Relaxed crystal structures

KHoBeF6 (P21/m), relaxed in r2SCAN+rVV10:
{"group": "P2_1/m", "cell": {"a": 6.233, "b": 5.775, "c": 6.841, "beta": 112.78}, "sites": [["K", "2e", 0.069, 0.25, 0.2089], ["Ho", "2e", 0.385, 0.25, 0.8219], ["Be", "2e", 0.7648, 0.25, 0.5348], ["F", "2e", 0.5419, 0.25, 0.5768], ["F", "2e", 0.984, 0.25, 0.7456], ["F", "4f", 0.2259, 0.5359, 0.5979], ["F", "4f", 0.3201, 0.5021, 0.0415]]}

LiHoF4 (I41/a), relaxed in r2SCAN:
{"group": "I4_1/a", "origin": 2, "cell": {"a": 5.133, "c": 10.621}, "sites": [["Li", "4a", 0, 0.25, 0.125], ["Ho", "4b", 0, 0.25, 0.625], ["F", "16f", 0.2182, 0.4148, 0.4561]]}

NaHoF4 (P3), relaxed in r2SCAN+rVV10:
{"group": "P3", "cell": {"a": 5.888, "c": 6.946}, "sites": [["Ho", "1a", 0, 0, 0], ["Ho", "1a", 0, 0, 0.5108], ["Ho", "1c", "2/3", "1/3", 0.2507], ["Na", "1c", "2/3", "1/3", 0.7491], ["Na", "1b", "1/3", "2/3", 0.3439], ["Na", "1b", "1/3", "2/3", 0.8481], ["F", "3d", 0.6375, 0.044, 0.0208], ["F", "3d", 0.6409, 0.0484, 0.4846], ["F", "3d", 0.7351, 0.7532, 0.2537], ["F", "3d", 0.734, 0.763, 0.7545]]}

CsHoF4 (P4/mmm), relaxed in r2SCAN+rVV10:
{"group": "P4/mmm", "cell": {"a": 4.282, "c": 6.992}, "sites": [["Cs", "1d", 0.5, 0.5, 0.5], ["Ho", "1a", 0, 0, 0], ["F", "2f", 0, 0.5, 0], ["F", "2g", 0, 0, 0.3031]]}

CsHoF4 (C2/m), relaxed in r2SCAN+rVV10:
{"group": "C2/m", "cell": {"a": 16.989, "b": 4.372, "c": 7.139, "beta": 117.68}, "sites": [["Cs", "4i", 0.7181, 0, 0.2456], ["Ho", "4i", 0.0356, 0, 0.7871], ["F", "4i", 0.5378, 0, 0.8057], ["F", "4i", 0.1773, 0, 0.9575], ["F", "4i", 0.0787, 0, 0.1446], ["F", "4i", 0.0793, 0, 0.5339]]}

NaHoF4 (P4/mmm), relaxed in r2SCAN+rVV10:
{"group": "P4/mmm", "cell": {"a": 3.745, "c": 5.395}, "sites": [["Na", "1a", 0, 0, 0], ["Ho", "1d", 0.5, 0.5, 0.5], ["F", "4i", 0, 0.5, 0.2673]]}

LiHoF4 (P2/m), relaxed in r2SCAN+rVV10:
{"group": "P2/m", "cell": {"a": 3.737, "b": 3.709, "c": 5.126, "beta": 99.28}, "sites": [["Li", "1a", 0, 0, 0], ["Ho", "1h", 0.5, 0.5, 0.5], ["F", "2m", 0.4276, 0, 0.2528], ["F", "2n", 0.0606, 0.5, 0.7496]]}

HoCuF4 (Cmmm), relaxed in r2SCAN+rVV10:
{"group": "Cmmm", "cell": {"a": 5.944, "b": 6.518, "c": 4.056}, "sites": [["Ho", "2a", 0, 0, 0], ["Cu", "2c", 0.5, 0, 0.5], ["F", "4e", 0.25, 0.25, 0], ["F", "4h", 0.1935, 0, 0.5]]}

LiHoF4 (Cmmm), relaxed in r2SCAN+rVV10:
{"group": "Cmmm", "cell": {"a": 5.792, "b": 6.756, "c": 3.947}, "sites": [["Ho", "2a", 0, 0, 0], ["Li", "2c", 0.5, 0, 0.5], ["F", "4e", 0.25, 0.25, 0], ["F", "4h", 0.2024, 0, 0.5]]}

RbHoF4 (P6/mmm), relaxed in r2SCAN+rVV10:
{"group": "P6/mmm", "cell": {"a": 7.36, "c": 7.032}, "sites": [["Rb", "1a", 0, 0, 0], ["Rb", "2d", "1/3", "2/3", 0.5], ["Ho", "3f", 0.5, 0, 0], ["F", "12o", 0.2121, 0.4242, 0.1749]]}

CsHoF4 (C2/m), relaxed in r2SCAN:
{"group": "C2/m", "cell": {"a": 17.174, "b": 4.388, "c": 7.178, "beta": 117.14}, "sites": [["Cs", "4i", 0.7168, 0, 0.24], ["Ho", "4i", 0.0348, 0, 0.7855], ["F", "4i", 0.5378, 0, 0.8044], ["F", "4i", 0.1747, 0, 0.9523], ["F", "4i", 0.0774, 0, 0.1417], ["F", "4i", 0.0782, 0, 0.532]]}

LiHoF4 (Pmma), relaxed in r2SCAN+rVV10:
{"group": "Pmma", "cell": {"a": 3.844, "b": 3.934, "c": 9.152}, "sites": [["Li", "2e", 0.25, 0, 0.0885], ["Ho", "2f", 0.25, 0.5, 0.6938], ["F", "2f", 0.25, 0.5, 0.1525], ["F", "2f", 0.25, 0.5, 0.4186], ["F", "2e", 0.25, 0, 0.883], ["F", "2e", 0.25, 0, 0.6123]]}

HoTeF (P-3m1), relaxed in r2SCAN+rVV10:
{"group": "P-3m1", "cell": {"a": 4.065, "c": 10.631}, "sites": [["Ho", "2d", "1/3", "2/3", 0.1644], ["F", "2d", "1/3", "2/3", 0.9546], ["Te", "2d", "1/3", "2/3", 0.6666]]}

HoTeF (R-3m), relaxed in r2SCAN+rVV10:
{"group": "R-3m", "cell": {"a": 4.209, "c": 29.478}, "sites": [["Ho", "6c", 0, 0, 0.3875], ["F", "6c", 0, 0, 0.3127], ["Te", "6c", 0, 0, 0.1096]]}

NaHoF4 (P4/nbm), relaxed in r2SCAN+rVV10:
{"group": "P4/nbm", "origin": 2, "cell": {"a": 5.294, "c": 5.438}, "sites": [["Ho", "2a", 0.25, 0.25, 0], ["Na", "2d", 0.75, 0.25, 0.5], ["F", "8m", 0.0253, 0.9747, 0.2285]]}

LiHoF4 (P4/nbm), relaxed in r2SCAN+rVV10:
{"group": "P4/nbm", "origin": 2, "cell": {"a": 5.229, "c": 4.977}, "sites": [["Li", "2c", 0.75, 0.25, 0], ["Ho", "2b", 0.25, 0.25, 0.5], ["F", "8m", 0.0648, 0.9352, 0.2616]]}
